Relaxed surfaces of Ag2ZnSnS4 (I-4)

Miller indices refer to the conventional cell with roughly a = 5.8 Å, c = 10.9 Å. A slab's termination, or an adsorbate's site, needn't be the most stable one. Unless it was free, the lattice is the bulk crystal's, which may come from another functional.

A (100) slab (6 Ag, 12 S, 3 Sn and 3 Zn atoms), relaxed in r2SCAN+rVV10:
24
Lattice="5.7943 0 0 0 10.7797 0 0 0 23.1581" pbc="T T F"
S 4.041 9.642 7.017
S 1.528 6.653 7.301
Sn 2.938 8.189 8.453
Ag 5.688 9.991 8.668
Zn 0.221 6.141 8.955
Ag 2.927 2.797 9.656
S 1.065 4.166 9.996
S 4.205 6.736 10.05
S 4.475 1.138 10.225
S 1.655 9.417 10.177
Sn 0 2.659 11.579
Ag 2.897 5.126 11.579
Ag 0 8.052 11.579
Zn 2.897 10.768 11.579
S 1.319 1.138 12.933
S 4.139 9.417 12.982
S 1.589 6.736 13.108
S 4.73 4.166 13.162
Ag 2.867 2.797 13.502
Zn 5.574 6.141 14.203
Ag 0.106 9.991 14.49
Sn 2.856 8.189 14.705
S 4.266 6.653 15.857
S 1.753 9.642 16.141

A (100) slab with O added as an adsorbate (6 Ag, 1 O, 12 S, 3 Sn and 3 Zn atoms), relaxed in r2SCAN+rVV10 with the first 14 atoms held:
25
Lattice="5.7943 0 0 0 10.7797 0 0 0 23.1581" pbc="T T F"
S 4.041 9.642 5.767
S 1.528 6.653 6.051
Sn 2.938 8.189 7.203
Ag 5.688 9.991 7.418
Zn 0.221 6.141 7.705
Ag 2.927 2.797 8.406
S 1.065 4.166 8.746
S 4.205 6.736 8.8
S 1.655 9.417 8.927
S 4.475 1.138 8.975
Sn 0 2.659 10.329
Ag 2.897 5.126 10.329
Ag 0 8.052 10.329
Zn 2.897 10.768 10.329
S 1.573 1.405 11.618
S 4.191 9.465 11.735
S 1.505 6.645 11.86
S 4.468 3.884 11.97
Zn 5.443 5.82 12.837
Ag 0.258 10.416 12.973
Ag 3.688 1.835 13.134
Sn 2.847 8.147 13.328
S 4.377 6.769 14.528
O 3.135 0.313 14.593
S 1.968 10.058 14.708

A (100) slab with O added as an adsorbate (6 Ag, 1 O, 12 S, 3 Sn and 3 Zn atoms), relaxed in r2SCAN+rVV10 with the first 14 atoms held:
25
Lattice="5.7943 0 0 0 10.7797 0 0 0 23.1581" pbc="T T F"
S 4.041 9.642 5.767
S 1.528 6.653 6.051
Sn 2.938 8.189 7.203
Ag 5.688 9.991 7.418
Zn 0.221 6.141 7.705
Ag 2.927 2.797 8.406
S 1.065 4.166 8.746
S 4.205 6.736 8.8
S 1.655 9.417 8.927
S 4.475 1.138 8.975
Sn 0 2.659 10.329
Ag 2.897 5.126 10.329
Ag 0 8.052 10.329
Zn 2.897 10.768 10.329
S 1.665 1.497 11.545
S 4.179 9.48 11.831
S 1.54 6.681 11.872
S 4.468 3.811 12.005
Zn 5.532 5.722 12.822
Ag 0.137 10.725 12.863
Ag 3.597 1.636 13.242
Sn 2.964 8.035 13.461
O 1.975 0.262 14.206
S 4.413 6.518 14.56
S 2.166 9.683 15.064

A (100) slab with O added as an adsorbate (6 Ag, 1 O, 12 S, 3 Sn and 3 Zn atoms), relaxed in r2SCAN+rVV10 with the first 14 atoms held:
25
Lattice="5.7943 0 0 0 10.7797 0 0 0 23.1581" pbc="T T F"
S 4.041 9.642 5.767
S 1.528 6.653 6.051
Sn 2.938 8.189 7.203
Ag 5.688 9.991 7.418
Zn 0.221 6.141 7.705
Ag 2.927 2.797 8.406
S 1.065 4.166 8.746
S 4.205 6.736 8.8
S 1.655 9.417 8.927
S 4.475 1.138 8.975
Sn 0 2.659 10.329
Ag 2.897 5.126 10.329
Ag 0 8.052 10.329
Zn 2.897 10.768 10.329
S 1.302 1.11 11.686
S 1.569 6.697 11.838
S 4.154 9.455 11.761
S 4.711 4.147 11.925
Ag 2.838 2.786 12.238
Zn 5.52 6.155 12.92
Ag 0.139 10.002 13.318
Sn 2.792 8.228 13.428
S 4.28 6.754 14.6
S 1.858 10.012 14.999
O 1.39 9.441 16.296

A (100) slab with S added as an adsorbate (6 Ag, 13 S, 3 Sn and 3 Zn atoms), relaxed in r2SCAN+rVV10 with the first 14 atoms held:
25
Lattice="5.7943 0 0 0 10.7797 0 0 0 23.1581" pbc="T T F"
S 4.041 9.642 5.767
S 1.528 6.653 6.051
Sn 2.938 8.189 7.203
Ag 5.688 9.991 7.418
Zn 0.221 6.141 7.705
Ag 2.927 2.797 8.406
S 1.065 4.166 8.746
S 4.205 6.736 8.8
S 1.655 9.417 8.927
S 4.475 1.138 8.975
Sn 0 2.659 10.329
Ag 2.897 5.126 10.329
Ag 0 8.052 10.329
Zn 2.897 10.768 10.329
S 1.513 1.35 11.663
S 4.244 9.466 11.675
S 4.486 3.974 11.928
S 1.527 6.696 11.866
Zn 5.475 5.872 12.853
Ag 3.572 2.044 13.189
Ag 5.694 0.013 13.323
Sn 2.937 8.177 13.252
S 4.393 6.816 14.539
S 1.924 9.923 14.678
S 3.554 0.422 14.961

A (100) slab with S added as an adsorbate (6 Ag, 13 S, 3 Sn and 3 Zn atoms), relaxed in r2SCAN+rVV10 with the first 14 atoms held:
25
Lattice="5.7943 0 0 0 10.7797 0 0 0 23.1581" pbc="T T F"
S 4.041 9.642 5.767
S 1.528 6.653 6.051
Sn 2.938 8.189 7.203
Ag 5.688 9.991 7.418
Zn 0.221 6.141 7.705
Ag 2.927 2.797 8.406
S 1.065 4.166 8.746
S 4.205 6.736 8.8
S 1.655 9.417 8.927
S 4.475 1.138 8.975
Sn 0 2.659 10.329
Ag 2.897 5.126 10.329
Ag 0 8.052 10.329
Zn 2.897 10.768 10.329
S 1.535 1.343 11.674
S 1.416 6.654 11.752
S 4.134 9.414 11.782
S 4.641 4.023 11.913
Ag 2.427 3.239 12.943
Ag 0.341 10.287 12.947
Zn 0.262 5.375 13.247
Sn 2.717 8.067 13.256
S 3.891 6.18 14.474
S 2.226 4.875 14.724
S 1.428 9.18 14.819

A (100) slab with S added as an adsorbate (6 Ag, 13 S, 3 Sn and 3 Zn atoms), relaxed in r2SCAN+rVV10 with the first 14 atoms held:
25
Lattice="5.7943 0 0 0 10.7797 0 0 0 23.1581" pbc="T T F"
S 4.041 9.642 5.767
S 1.528 6.653 6.051
Sn 2.938 8.189 7.203
Ag 5.688 9.991 7.418
Zn 0.221 6.141 7.705
Ag 2.927 2.797 8.406
S 1.065 4.166 8.746
S 4.205 6.736 8.8
S 1.655 9.417 8.927
S 4.475 1.138 8.975
Sn 0 2.659 10.329
Ag 2.897 5.126 10.329
Ag 0 8.052 10.329
Zn 2.897 10.768 10.329
S 1.608 1.438 11.555
S 4.207 9.502 11.836
S 1.557 6.71 11.88
S 4.472 3.833 12.001
Zn 5.555 5.723 12.821
Ag 5.79 10.761 13.156
Ag 3.505 1.808 13.355
Sn 3.017 8.04 13.428
S 4.453 6.533 14.556
S 1.818 0.505 14.731
S 2.309 9.384 15.336

A (100) slab (6 Ag, 12 S, 3 Sn and 3 Zn atoms), relaxed in r2SCAN+rVV10 with the first 14 atoms held:
24
Lattice="5.7943 0 0 0 10.7797 0 0 0 23.1581" pbc="T T F"
S 4.041 9.642 5.767
S 1.528 6.653 6.051
Sn 2.938 8.189 7.203
Ag 5.688 9.991 7.418
Zn 0.221 6.141 7.705
Ag 2.927 2.797 8.406
S 1.065 4.166 8.746
S 4.205 6.736 8.8
S 1.655 9.417 8.927
S 4.475 1.138 8.975
Sn 0 2.659 10.329
Ag 2.897 5.126 10.329
Ag 0 8.052 10.329
Zn 2.897 10.768 10.329
S 1.551 1.348 11.65
S 4.107 9.355 11.716
S 4.401 3.807 11.94
S 1.451 6.604 11.87
Zn 5.367 5.696 12.767
Ag 0.213 10.236 12.901
Ag 3.36 0.636 13.435
Sn 2.81 8.006 13.373
S 4.368 6.662 14.519
S 1.844 9.76 14.677

A (100) slab with O added as an adsorbate (6 Ag, 1 O, 12 S, 3 Sn and 3 Zn atoms), relaxed in HSE06+D4 with the first 14 atoms held:
25
Lattice="5.7943 0 0 0 10.7797 0 0 0 23.1581" pbc="T T F"
S 4.041 9.642 5.767
S 1.528 6.653 6.051
Sn 2.938 8.189 7.203
Ag 5.688 9.991 7.418
Zn 0.221 6.141 7.705
Ag 2.927 2.797 8.406
S 1.065 4.166 8.746
S 4.205 6.736 8.8
S 1.655 9.417 8.927
S 4.475 1.138 8.975
Sn 0 2.659 10.329
Ag 2.897 5.126 10.329
Ag 0 8.052 10.329
Zn 2.897 10.768 10.329
S 1.545 1.395 11.611
S 4.186 9.44 11.721
S 4.472 3.886 11.941
S 1.518 6.664 11.859
Zn 5.479 5.809 12.851
Ag 0.264 10.377 12.944
Ag 3.607 1.931 13.184
Sn 2.869 8.142 13.308
S 4.338 6.725 14.517
O 3.113 0.311 14.562
S 1.981 10.028 14.674

A (100) slab (6 Ag, 12 S, 3 Sn and 3 Zn atoms), relaxed in HSE06+D4 with the first 14 atoms held:
24
Lattice="5.7943 0 0 0 10.7797 0 0 0 23.1581" pbc="T T F"
S 4.041 9.642 5.767
S 1.528 6.653 6.051
Sn 2.938 8.189 7.203
Ag 5.688 9.991 7.418
Zn 0.221 6.141 7.705
Ag 2.927 2.797 8.406
S 1.065 4.166 8.746
S 4.205 6.736 8.8
S 1.655 9.417 8.927
S 4.475 1.138 8.975
Sn 0 2.659 10.329
Ag 2.897 5.126 10.329
Ag 0 8.052 10.329
Zn 2.897 10.768 10.329
S 1.564 1.386 11.635
S 4.089 9.36 11.743
S 1.452 6.603 11.848
S 4.404 3.795 11.915
Zn 5.392 5.668 12.772
Ag 0.249 10.285 12.812
Sn 2.801 7.975 13.348
Ag 3.265 0.564 13.53
S 4.349 6.64 14.5
S 1.762 9.649 14.669

A (100) slab with S added as an adsorbate (6 Ag, 13 S, 3 Sn and 3 Zn atoms), relaxed in HSE06+D4 with the first 14 atoms held:
25
Lattice="5.7943 0 0 0 10.7797 0 0 0 23.1581" pbc="T T F"
S 4.041 9.642 5.767
S 1.528 6.653 6.051
Sn 2.938 8.189 7.203
Ag 5.688 9.991 7.418
Zn 0.221 6.141 7.705
Ag 2.927 2.797 8.406
S 1.065 4.166 8.746
S 4.205 6.736 8.8
S 1.655 9.417 8.927
S 4.475 1.138 8.975
Sn 0 2.659 10.329
Ag 2.897 5.126 10.329
Ag 0 8.052 10.329
Zn 2.897 10.768 10.329
S 1.481 1.339 11.653
S 4.235 9.448 11.668
S 4.485 3.953 11.907
S 1.529 6.697 11.862
Zn 5.486 5.844 12.857
Ag 3.496 2.073 13.191
Sn 2.946 8.156 13.225
Ag 5.684 10.745 13.313
S 4.363 6.787 14.524
S 1.933 9.875 14.639
S 3.532 0.395 14.927
